Relaxed structures: CaTiP2O8

In CaTiP2O8, every P atom was replaced by N or As. Each began in the structure of CaTiP2O8, and the atoms and the lattice relaxed within its symmetry.

CaTiP2O8 (C2/m), relaxed in PBEsol (VASP):
{"group": "C2/m", "cell": {"a": 8.016, "b": 5.236, "c": 6.976, "beta": 91.28}, "sites": [["Ca", "2a", 0, 0, 0], ["O", "4i", 0.2158, 0.5, 0.0749], ["O", "4i", 0.2294, 0, 0.5614], ["O", "8j", 0.0298, 0.2571, 0.2955], ["P", "4i", 0.1412, 0.5, 0.2712], ["Ti", "2c", 0, 0, 0.5]]}

CaTiN2O8 (C2/m), unstable to distortion according to a learned potential, relaxed in PBEsol (VASP):
{"group": "C2/m", "cell": {"a": 7.58, "b": 4.876, "c": 6.993, "beta": 93.75}, "sites": [["Ca", "2a", 0, 0, 0], ["N", "4i", 0.1357, 0.5, 0.2727], ["O", "4i", 0.1977, 0.5, 0.1034], ["O", "4i", 0.2425, 0, 0.5766], ["O", "8j", 0.0247, 0.2687, 0.2912], ["Ti", "2c", 0, 0, 0.5]]}

CaTiN2O8 (C2/m), unstable to distortion according to a learned potential, relaxed in r2SCAN (VASP):
{"group": "C2/m", "cell": {"a": 7.564, "b": 4.88, "c": 7.046, "beta": 94.18}, "sites": [["Ca", "2a", 0, 0, 0], ["N", "4i", 0.1332, 0.5, 0.2744], ["O", "4i", 0.1956, 0.5, 0.1061], ["O", "4i", 0.2446, 0, 0.5746], ["O", "8j", 0.0228, 0.269, 0.2916], ["Ti", "2c", 0, 0, 0.5]]}

CaTiAs2O8 (C2/m), held on the lattice of CaTiP2O8, relaxed in HSE06 (VASP):
{"group": "C2/m", "cell": {"a": 8.039, "b": 5.213, "c": 7.052, "beta": 91.12}, "sites": [["As", "4i", 0.1403, 0.5, 0.2716], ["Ca", "2a", 0, 0, 0], ["O", "4i", 0.2164, 0.5, 0.0571], ["O", "4i", 0.2328, 0, 0.5366], ["O", "8j", 0.0133, 0.2429, 0.2921], ["Ti", "2c", 0, 0, 0.5]]}

CaTiAs2O8 (C2/m), held on the lattice of CaTiP2O8, relaxed in PBEsol (VASP):
{"group": "C2/m", "cell": {"a": 8.017, "b": 5.235, "c": 6.976, "beta": 91.26}, "sites": [["As", "4i", 0.139, 0.5, 0.2696], ["Ca", "2a", 0, 0, 0], ["O", "4i", 0.2155, 0.5, 0.0501], ["O", "4i", 0.2354, 0, 0.5307], ["O", "8j", 0.0086, 0.2422, 0.2892], ["Ti", "2c", 0, 0, 0.5]]}

CaTiAs2O8 (C2/m), held on the lattice of CaTiP2O8, relaxed in r2SCAN (VASP):
{"group": "C2/m", "cell": {"a": 7.986, "b": 5.23, "c": 7.005, "beta": 91.7}, "sites": [["As", "4i", 0.1369, 0.5, 0.2698], ["Ca", "2a", 0, 0, 0], ["O", "4i", 0.212, 0.5, 0.0527], ["O", "4i", 0.2366, 0, 0.5331], ["O", "8j", 0.0084, 0.2431, 0.2899], ["Ti", "2c", 0, 0, 0.5]]}
